Relaxed structures from a DFT study of the threading mixed (a+c) dislocation in ZnO (P63mc)

They can include metastable forms and reference structures, such as a clean host or a free molecule. Learned potentials proposed many of the starting structures, and made any amorphous part.

A clean dipole's atoms and cell (168 O and 168 Zn atoms), relaxed in r2SCAN:
336
Lattice="19.4452 -19.5482 2.3947 19.1736 19.5482 -3.2525 0 0 5.2113" pbc="T T T"
O 25.17 12.099 -2.139
Zn 28.398 10.203 -1.96
O 12.265 12.159 -2.004
O 21.986 12.086 -1.879
O 15.531 12.081 -1.812
O 18.783 12.089 -1.773
O 23.704 14.875 -1.829
O 20.554 14.894 -1.68
O 17.328 14.878 -1.644
Zn 25.202 10.236 -1.547
Zn 12.217 10.248 -1.427
O 19.291 17.681 -1.447
Zn 13.847 7.365 -1.275
Zn 23.642 7.461 -1.342
Zn 21.982 10.221 -1.276
Zn 23.628 12.992 -1.31
Zn 15.457 10.19 -1.224
Zn 18.732 10.218 -1.171
Zn 13.889 13.02 -1.237
Zn 17.153 7.431 -1.123
Zn 20.407 7.456 -1.145
Zn 17.155 12.984 -1.12
Zn 20.411 13.009 -1.146
Zn 15.694 4.656 -0.994
Zn 22.177 4.703 -1.034
Zn 15.691 15.773 -0.98
Zn 18.948 15.793 -0.966
Zn 22.168 15.822 -1.04
Zn 18.971 4.677 -0.938
Zn 37.447 0.896 -0.77
Zn 24.143 1.968 -0.8
Zn 34.24 0.884 -0.696
Zn 20.978 1.907 -0.696
O 31.329 4.708 -0.699
Zn 31.004 0.961 -0.609
Zn 14.631 1.948 -0.574
Zn 17.797 1.92 -0.637
O 27.764 -1.738 -0.282
Zn 32.978 3.694 -0.331
O 29.875 7.498 -0.277
Zn 8.201 0.837 -0.176
O 5.663 4.697 -0.178
O 28.22 4.763 -0.055
Zn 5.171 0.924 0.019
O 28.305 10.262 0.005
Zn 25.06 -3.664 0.066
Zn 2.01 0.927 0.052
O 10.034 1.741 0.107
Zn 29.87 3.667 0.072
O 9.049 4.531 0.144
Zn 31.525 6.493 0.092
O 7.483 7.432 0.095
O 26.712 7.516 0.228
O 30.132 -4.4 0.335
Zn 3.99 3.745 0.303
Zn 7.263 3.701 0.429
O 10.707 7.361 0.42
O 25.122 10.29 0.421
Zn 26.852 -6.369 0.486
Zn 12.247 -3.661 0.516
Zn 28.341 -3.463 0.645
Zn 28.395 6.574 0.606
O 23.586 7.472 0.627
O 12.273 10.262 0.568
O 33.481 -4.61 0.667
O 12.341 4.391 0.701
O 25.312 4.673 0.651
O 13.884 7.345 0.721
O 21.94 10.255 0.695
O 13.936 13.041 0.749
O 23.568 13.07 0.66
Zn 9.015 6.393 0.835
O 20.384 7.454 0.828
O 15.481 10.196 0.762
O 18.72 10.232 0.806
O 20.379 13.054 0.831
Zn 30.071 -6.347 0.86
O 22.141 4.687 0.936
O 17.156 7.406 0.859
Zn 26.794 9.355 0.86
O 17.156 13.02 0.862
O 22.126 15.893 0.937
O 35.542 -1.885 0.973
O 32.313 -1.785 1.037
Zn 27.724 -0.312 1.038
O 27.427 1.812 1.05
Zn 10.548 3.475 1.02
O 15.684 4.574 1.002
O 18.963 4.638 1.042
Zn 10.624 9.258 1.029
O 15.712 15.831 1.008
O 18.93 15.851 1.017
Zn 10.812 -6.569 1.059
O 7.691 -4.661 1.111
Zn 26.977 3.778 1.142
Zn 25.255 6.57 1.134
Zn 25.231 12.118 1.106
O 37.485 0.937 1.21
O 24.075 1.956 1.161
Zn 12.235 6.337 1.211
Zn 23.601 9.34 1.216
Zn 12.229 12.144 1.207
Zn 31.81 -3.696 1.274
O 34.307 0.943 1.283
O 31.18 1.234 1.325
O 17.802 1.861 1.345
O 20.973 1.86 1.282
Zn 13.823 9.251 1.296
O 25.842 -0.633 1.411
Zn 10.021 0.325 1.434
O 14.593 1.776 1.434
Zn 22.032 6.577 1.434
Zn 17.105 9.294 1.433
Zn 20.362 9.328 1.409
Zn 15.518 12.062 1.412
Zn 22.017 12.098 1.362
Zn 23.743 14.873 1.416
O 9.75 -1.802 1.484
Zn 15.516 6.493 1.473
Zn 18.796 6.535 1.537
Zn 18.786 12.087 1.461
Zn 7.674 -6.557 1.599
Zn 9.359 -3.772 1.59
O 6.4 -1.933 1.606
O 19.794 -0.953 1.647
O 22.934 -0.95 1.588
Zn 14.017 3.676 1.639
Zn 23.778 3.844 1.573
O 32.992 3.836 1.639
Zn 17.328 14.848 1.583
Zn 20.56 14.876 1.556
O 3.293 -1.837 1.737
O 16.632 -0.964 1.72
Zn 33.987 -0.952 1.726
Zn 37.146 -0.955 1.67
Zn 17.341 3.749 1.749
Zn 20.591 3.749 1.718
O 13.511 -1.237 1.766
O 8.137 0.657 1.83
Zn 19.281 17.647 1.784
Zn 31.014 -0.637 1.88
Zn 25.696 1.255 1.929
Zn 6.17 -3.824 2.039
O 18.582 -3.767 1.982
O 21.837 -3.768 1.957
O 2.046 0.97 2.03
O 5.2 0.977 1.989
Zn 22.58 0.952 1.975
Zn 35.912 1.855 1.963
O 29.761 3.769 2.035
O 18.565 -14.852 2.148
O 21.813 -14.831 2.124
O 15.381 -3.849 2.106
O 25.158 -3.705 2.063
Zn 16.26 0.932 2.13
Zn 19.406 0.943 2.054
Zn 32.803 1.943 2.079
O 31.468 6.533 2.059
O 20.349 -12.078 2.249
O 20.359 -6.547 2.173
O 23.639 -6.507 2.233
O 29.11 -0.221 2.195
Zn 29.445 1.803 2.206
O 15.363 -14.852 2.277
O 17.104 -12.083 2.339
O 23.629 -12.057 2.295
O 18.775 -9.326 2.298
O 22.04 -9.298 2.277
O 17.115 -6.579 2.262
Zn 24.585 -1.815 2.28
Zn 13.31 0.637 2.304
O 4.042 3.798 2.292
O 25.328 -9.248 2.407
Zn 18.232 -1.871 2.421
Zn 21.387 -1.875 2.363
Zn 8.025 -1.231 2.364
Zn 4.904 -0.925 2.409
O 7.361 3.735 2.425
O 15.527 -9.323 2.472
O 13.884 -6.545 2.529
O 26.924 -6.342 2.483
O 12.144 -3.767 2.481
Zn 15.125 -1.956 2.528
Zn 1.713 -0.924 2.487
Zn 31.436 4.627 2.539
O 13.879 -12.094 2.574
O 28.602 -3.453 2.642
Zn 11.773 -1.801 2.642
O 11.407 0.218 2.589
O 28.294 6.538 2.575
Zn 20.199 -15.818 2.683
O 28.546 -9.236 2.67
Zn 20.212 -4.647 2.669
Zn 23.492 -4.591 2.709
Zn 6.855 1.836 2.672
Zn 3.638 1.906 2.734
Zn 16.986 -15.855 2.757
Zn 21.982 -13.001 2.848
O 12.326 -9.316 2.806
Zn 17.019 -4.686 2.76
O 9.087 6.362 2.832
O 26.707 9.301 2.824
Zn 18.742 -13.028 2.873
Zn 20.415 -10.222 2.904
Zn 23.668 -10.187 2.946
Zn 18.759 -7.45 2.88
Zn 21.997 -7.41 2.852
O 30.148 -6.353 2.86
Zn 15.537 -13.044 3.028
Zn 25.221 -13.018 2.956
Zn 17.181 -10.236 3.003
Zn 25.276 -7.341 2.981
O 10.714 -6.538 3.027
Zn 13.813 -4.636 2.999
Zn 26.844 -4.395 2.994
O 10.801 3.448 3.016
Zn 5.692 4.637 3.042
Zn 29.992 7.45 2.971
O 10.672 9.245 3.027
Zn 26.892 -10.233 3.134
Zn 15.541 -7.449 3.057
O 26.796 3.605 3.104
O 25.159 6.481 3.105
Zn 28.448 4.707 3.196
O 12.303 6.34 3.211
O 23.544 9.294 3.186
Zn 13.988 -10.26 3.254
Zn 28.467 -7.337 3.274
O 31.914 -3.66 3.27
Zn 7.452 7.397 3.307
O 13.859 9.245 3.29
Zn 12.401 -7.467 3.426
Zn 9.05 4.415 3.356
O 21.988 6.499 3.406
O 17.113 9.282 3.414
O 20.339 9.294 3.382
Zn 30.12 -4.483 3.535
Zn 29.028 -1.641 3.51
O 23.726 3.689 3.541
O 15.549 6.469 3.458
O 18.784 6.486 3.516
Zn 26.819 7.469 3.48
O 7.573 -6.469 3.57
Zn 10.832 -4.703 3.647
O 9.18 -3.603 3.551
O 37.115 -0.894 3.649
O 14.107 3.634 3.634
Zn 10.632 7.343 3.628
Zn 10.812 -10.225 3.655
O 33.943 -0.903 3.702
O 17.351 3.68 3.737
O 20.565 3.67 3.698
Zn 9.235 -7.46 3.933
Zn 33.492 -4.683 3.88
O 30.848 -0.855 3.897
O 25.81 0.995 3.881
Zn 11.294 1.639 3.898
O 35.833 1.904 3.936
Zn 12.32 4.473 3.899
Zn 25.389 4.703 3.895
O 6.111 -3.674 4.004
O 19.371 0.869 4.034
O 22.569 0.869 3.96
O 32.654 1.941 4.037
O 16.201 0.875 4.106
Zn 32.365 -1.954 4.242
Zn 35.54 -1.934 4.201
O 29.389 2.043 4.212
O 24.473 -1.978 4.27
O 21.329 -1.943 4.339
O 8.143 -0.98 4.313
O 13.114 0.844 4.32
Zn 27.431 2.048 4.258
Zn 7.774 -4.687 4.356
O 18.149 -1.929 4.394
O 4.893 -0.851 4.393
O 14.977 -1.962 4.486
O 1.682 -0.861 4.468
O 20.158 -4.684 4.647
O 11.725 -2.048 4.649
Zn 25.928 -0.811 4.621
O 17.006 -15.8 4.736
O 20.228 -15.773 4.667
O 16.928 -4.707 4.73
O 23.453 -4.657 4.699
Zn 9.767 -2.034 4.695
O 3.591 1.965 4.711
O 6.744 1.996 4.663
O 22.003 -12.966 4.829
O 21.987 -7.424 4.834
Zn 22.908 -0.887 4.829
O 18.744 -12.99 4.851
O 25.27 -12.998 4.94
O 20.409 -10.203 4.882
O 23.689 -10.182 4.931
O 18.717 -7.45 4.853
Zn 6.473 -1.938 4.858
Zn 19.75 -0.894 4.879
O 15.522 -12.984 4.998
O 17.152 -10.213 4.975
O 15.47 -7.465 5.028
O 25.299 -7.375 4.976
O 13.709 -4.715 4.974
O 26.839 -4.511 4.992
Zn 3.3 -1.872 4.972
Zn 13.333 -0.961 5.039
Zn 16.558 -0.893 4.952
Zn 19.902 -17.665 5.149
O 26.941 -10.241 5.128
O 13.927 -10.25 5.223
Zn 18.549 -3.696 5.21
Zn 21.785 -3.7 5.179
O 28.536 -7.35 5.277
Zn 15.359 -3.701 5.344
Zn 18.622 -14.879 5.385
Zn 21.848 -14.862 5.354
O 12.288 -7.501 5.389
Zn 20.344 -6.495 5.406
Zn 15.458 -14.869 5.521
Zn 20.37 -12.078 5.484
Zn 23.626 -12.071 5.52
Zn 18.792 -9.291 5.537
Zn 22.03 -9.279 5.509
Zn 17.119 -6.507 5.501
Zn 23.597 -6.478 5.461
Zn 17.158 -12.079 5.579
O 10.724 -10.248 5.62
Zn 25.293 -9.254 5.626
O 10.6 -4.763 5.608
Zn 15.574 -9.301 5.712
Zn 13.961 -12.116 5.816
Zn 13.934 -6.496 5.771
Zn 28.494 -9.25 5.882
O 9.123 -7.503 5.892
Zn 12.407 -9.332 6.051
O 19.849 -17.614 7.126

A clean dipole's atoms and cell (168 O and 168 Zn atoms), relaxed in r2SCAN:
336
Lattice="19.4033 -19.581 2.2728 19.1198 19.581 -3.3946 0 0 5.2113" pbc="T T T"
O 21.891 9.298 -1.976
O 17.091 12.11 -2.03
O 23.548 12.125 -2.004
O 15.589 15 -1.979
O 20.339 12.106 -1.945
Zn 28.36 7.477 -1.777
O 18.883 14.918 -1.842
O 22.126 14.927 -1.835
Zn 13.81 10.29 -1.679
Zn 26.728 10.245 -1.625
O 17.646 17.723 -1.628
O 20.863 17.714 -1.624
Zn 15.453 13.079 -1.484
Zn 26.883 4.736 -1.373
Zn 25.153 7.481 -1.437
Zn 17.015 10.214 -1.443
Zn 23.511 10.259 -1.402
Zn 25.179 13.056 -1.419
Zn 18.689 7.418 -1.326
Zn 21.948 7.453 -1.294
Zn 20.274 10.228 -1.345
Zn 18.706 13.018 -1.319
Zn 21.954 13.04 -1.299
Zn 23.736 4.676 -1.157
Zn 17.241 15.824 -1.203
Zn 20.513 4.662 -1.119
Zn 20.507 15.824 -1.145
Zn 35.741 0.898 -0.994
Zn 32.538 1.282 -0.97
Zn 28.88 2.091 -1.041
Zn 25.75 1.909 -0.92
Zn 19.264 18.618 -0.911
Zn 30.657 -0.535 -0.757
Zn 19.355 1.9 -0.837
Zn 22.556 1.897 -0.847
O 32.903 4.762 -0.678
Zn 24.526 -0.892 -0.53
Zn 27.697 -0.841 -0.543
O 11.651 1.885 -0.549
Zn 34.592 3.75 -0.448
O 7.218 4.706 -0.303
O 31.691 -4.4 -0.151
Zn 26.579 -3.669 -0.184
Zn 13.007 0.556 -0.233
O 10.55 4.625 -0.142
O 9.027 7.479 -0.1
Zn 29.867 -3.544 0.01
Zn 3.647 0.914 0.013
Zn 6.846 0.929 -0.005
Zn 10.026 0.874 -0.017
O 29.873 4.762 0.016
O 10.692 10.323 0.04
Zn 28.38 -6.429 0.137
Zn 17.027 -3.749 0.136
Zn 5.584 3.732 0.229
O 12.303 7.388 0.152
O 28.264 7.526 0.188
Zn 8.832 3.713 0.29
O 13.954 4.405 0.337
O 13.863 10.31 0.318
O 26.659 10.291 0.344
Zn 31.614 -6.322 0.447
Zn 31.574 3.974 0.417
Zn 7.362 6.541 0.419
Zn 12.123 3.571 0.499
O 15.467 7.364 0.469
O 25.114 7.485 0.531
O 17.05 10.233 0.545
O 15.499 13.116 0.506
O 12.338 -4.739 0.625
O 26.849 4.707 0.593
Zn 10.592 6.469 0.587
Zn 29.937 6.622 0.61
O 20.275 10.243 0.635
O 23.477 10.283 0.571
O 25.118 13.112 0.555
Zn 15.576 -6.587 0.674
O 33.825 -1.727 0.656
O 18.714 7.406 0.66
O 21.945 7.444 0.683
O 18.715 13.055 0.664
O 21.927 13.081 0.678
O 10.737 -7.501 0.791
O 17.246 4.549 0.761
O 23.741 4.643 0.818
Zn 12.227 9.282 0.778
Zn 28.329 9.377 0.805
O 17.26 15.884 0.787
O 20.487 15.881 0.838
Zn 33.322 -3.643 0.853
O 28.959 1.969 0.932
O 20.53 4.62 0.867
Zn 13.821 6.326 0.921
Zn 13.792 12.202 0.944
Zn 14.042 -3.943 1.032
O 35.755 0.995 0.991
O 32.568 1.35 1.002
O 22.584 1.842 1.137
O 25.79 1.85 1.064
Zn 26.77 6.596 1.074
Zn 15.393 9.267 1.055
Zn 25.118 9.351 1.117
O 19.231 18.684 1.069
O 7.586 -7.475 1.175
Zn 12.417 -6.602 1.21
O 9.291 -4.695 1.198
O 30.613 -0.564 1.195
O 16.166 1.717 1.169
O 19.375 1.827 1.15
Zn 28.489 3.843 1.153
Zn 17.071 6.471 1.239
Zn 18.65 9.297 1.234
Zn 17.06 12.105 1.189
Zn 23.558 12.13 1.234
Zn 15.555 14.953 1.228
Zn 15.579 3.623 1.342
Zn 23.576 6.536 1.31
Zn 21.903 9.324 1.259
Zn 20.328 12.103 1.285
Zn 10.814 -9.354 1.392
O 27.716 -0.926 1.429
Zn 35.488 -0.929 1.388
Zn 20.341 6.522 1.36
Zn 18.866 14.888 1.381
Zn 22.113 14.906 1.397
O 6.193 -4.64 1.457
O 11.327 -1.955 1.502
O 14.924 -1.376 1.543
O 18.123 -1.025 1.546
O 21.345 -0.966 1.482
O 24.553 -0.959 1.451
Zn 18.896 3.723 1.54
Zn 25.366 3.736 1.465
O 34.522 3.876 1.508
O 8.161 -1.828 1.642
Zn 32.496 -0.637 1.564
Zn 22.158 3.732 1.566
Zn 17.632 17.662 1.597
Zn 20.842 17.676 1.605
Zn 9.246 -6.581 1.692
O 4.957 -1.836 1.735
O 12.965 0.583 1.722
Zn 10.941 -3.844 1.75
O 20.134 -3.763 1.85
O 23.355 -3.754 1.769
O 26.623 -3.748 1.807
Zn 24.211 0.949 1.846
Zn 27.452 1.003 1.772
Zn 30.691 1.498 1.774
Zn 34.226 1.958 1.798
O 23.353 -14.884 1.943
Zn 17.822 0.902 1.912
Zn 20.996 0.942 1.883
O 20.133 -14.893 2.025
O 21.903 -6.548 2.021
O 25.147 -6.536 1.992
O 29.957 -3.648 2.015
O 10.044 0.949 1.955
O 3.668 0.957 1.994
O 6.873 0.98 1.974
O 21.897 -12.117 2.102
O 25.146 -12.096 2.068
O 23.568 -9.326 2.087
O 26.832 -9.298 2.126
O 28.421 -6.472 2.125
O 16.964 -3.886 2.097
Zn 7.817 -3.718 2.074
Zn 14.85 0.631 2.091
O 16.975 -14.836 2.239
O 20.338 -9.345 2.2
O 18.69 -6.596 2.217
Zn 4.621 -3.724 2.214
Zn 22.966 -1.853 2.196
Zn 26.167 -1.842 2.192
Zn 29.397 -1.721 2.157
O 5.607 3.779 2.213
Zn 19.842 -18.697 2.328
O 18.688 -12.097 2.281
Zn 19.767 -1.861 2.26
Zn 13.049 -1.462 2.324
Zn 9.823 -0.977 2.329
O 31.378 3.671 2.264
O 8.874 3.779 2.28
Zn 16.584 -1.976 2.361
Zn 6.58 -0.924 2.413
O 7.384 6.579 2.402
Zn 21.765 -15.881 2.531
O 17.11 -9.336 2.478
O 31.675 -6.323 2.451
Zn 21.769 -4.647 2.514
Zn 24.989 -4.628 2.482
Zn 3.355 -0.94 2.461
O 12.206 3.673 2.503
O 15.48 -12.084 2.621
O 15.485 -6.551 2.639
Zn 28.283 -4.544 2.6
Zn 33.051 4.639 2.58
O 10.634 6.505 2.575
O 29.851 6.523 2.578
Zn 18.579 -15.906 2.658
Zn 23.534 -13.058 2.664
Zn 25.201 -10.233 2.719
Zn 23.538 -7.442 2.663
Zn 26.779 -7.402 2.7
Zn 18.63 -4.697 2.696
Zn 11.728 1.739 2.67
Zn 2.069 1.851 2.72
Zn 5.277 1.881 2.689
Zn 8.487 1.872 2.699
Zn 20.322 -13.08 2.766
Zn 21.981 -10.267 2.762
Zn 28.438 -10.225 2.819
Zn 20.349 -7.473 2.784
O 12.27 9.285 2.774
O 28.256 9.313 2.772
O 13.914 -9.313 2.898
Zn 30.028 -7.352 2.898
O 13.843 -3.672 2.883
O 33.399 -3.571 2.861
Zn 7.234 4.676 2.921
O 13.876 6.324 2.925
O 13.848 12.197 2.945
Zn 17.149 -13.046 3.022
Zn 18.779 -10.26 2.956
Zn 31.584 -4.4 3.029
O 26.694 6.516 3.044
O 12.308 -12.057 3.102
Zn 17.162 -7.474 3.08
O 28.355 3.697 3.123
Zn 10.531 4.581 3.068
Zn 9.003 7.474 3.119
O 15.435 9.248 3.051
O 25.075 9.312 3.087
O 12.328 -6.512 3.178
Zn 15.502 -4.663 3.186
O 17.106 6.431 3.229
O 18.668 9.278 3.219
Zn 15.59 -10.252 3.307
O 15.643 3.545 3.349
Zn 30.047 4.693 3.263
O 20.336 6.476 3.341
O 23.534 6.478 3.285
Zn 10.649 10.33 3.254
O 10.728 -9.287 3.359
O 35.457 -0.861 3.366
O 25.288 3.647 3.44
Zn 12.238 7.377 3.36
Zn 13.988 -12.999 3.468
Zn 14.001 -7.472 3.545
O 32.422 -0.598 3.527
O 18.903 3.655 3.53
O 22.121 3.659 3.548
Zn 13.839 4.402 3.517
O 9.16 -6.506 3.66
O 10.801 -3.707 3.715
O 30.607 1.341 3.744
Zn 15.407 7.355 3.681
Zn 12.405 -10.221 3.761
O 24.141 0.862 3.828
O 27.359 0.899 3.761
O 34.221 2.084 3.773
Zn 12.507 -4.679 3.874
Zn 33.815 -1.86 3.866
O 17.78 0.829 3.89
O 20.948 0.863 3.863
Zn 10.835 -7.455 4.037
O 7.729 -3.637 4.047
Zn 17.208 4.602 3.97
O 29.312 -1.876 4.147
O 14.77 0.577 4.052
O 4.567 -3.66 4.192
O 19.716 -1.936 4.238
O 22.918 -1.924 4.175
O 26.126 -1.92 4.171
O 19.855 -18.641 4.31
O 16.586 -2.103 4.338
O 12.961 -1.325 4.288
O 9.732 -0.884 4.316
Zn 7.628 -7.459 4.421
Zn 9.325 -4.722 4.446
O 3.305 -0.875 4.441
O 6.51 -0.848 4.394
Zn 16.15 1.852 4.379
O 21.773 -15.834 4.512
O 21.709 -4.692 4.489
O 24.961 -4.669 4.466
O 18.566 -15.839 4.634
O 23.536 -13.022 4.643
O 23.514 -7.452 4.641
O 28.291 -4.594 4.599
O 20.301 -13.041 4.741
O 21.955 -10.25 4.736
O 25.204 -10.216 4.7
O 26.792 -7.411 4.687
O 18.534 -4.758 4.664
Zn 6.19 -4.659 4.697
Zn 11.248 -2.077 4.743
Zn 21.326 -0.895 4.709
O 2.022 1.908 4.698
O 5.234 1.937 4.668
O 8.451 1.94 4.679
O 28.468 -10.21 4.808
O 20.289 -7.487 4.754
Zn 14.891 -1.3 4.775
Zn 18.107 -0.915 4.768
O 18.726 -10.25 4.925
O 30.083 -7.356 4.899
Zn 8.125 -1.879 4.872
O 17.097 -13.004 4.987
O 17.071 -7.512 5.047
Zn 23.335 -3.688 4.996
Zn 4.93 -1.872 4.965
Zn 18.278 -17.74 5.079
O 15.345 -4.776 5.14
Zn 20.137 -3.682 5.082
Zn 23.393 -14.915 5.176
Zn 25.133 -6.485 5.223
Zn 20.197 -14.933 5.264
Zn 21.936 -12.121 5.34
Zn 25.154 -12.097 5.298
O 15.507 -10.274 5.274
Zn 23.578 -9.299 5.322
Zn 21.912 -6.494 5.257
O 13.888 -13.051 5.432
Zn 20.378 -9.321 5.442
Zn 26.815 -9.275 5.352
Zn 17.073 -14.896 5.485
Zn 18.759 -12.114 5.525
O 13.893 -7.523 5.51
Zn 18.731 -6.541 5.461
O 12.315 -10.273 5.726
Zn 17.181 -9.348 5.722
Zn 15.573 -12.136 5.866
Zn 14.002 -9.363 6.143
Zn 12.414 -12.119 6.348
O 18.226 -17.673 7.055
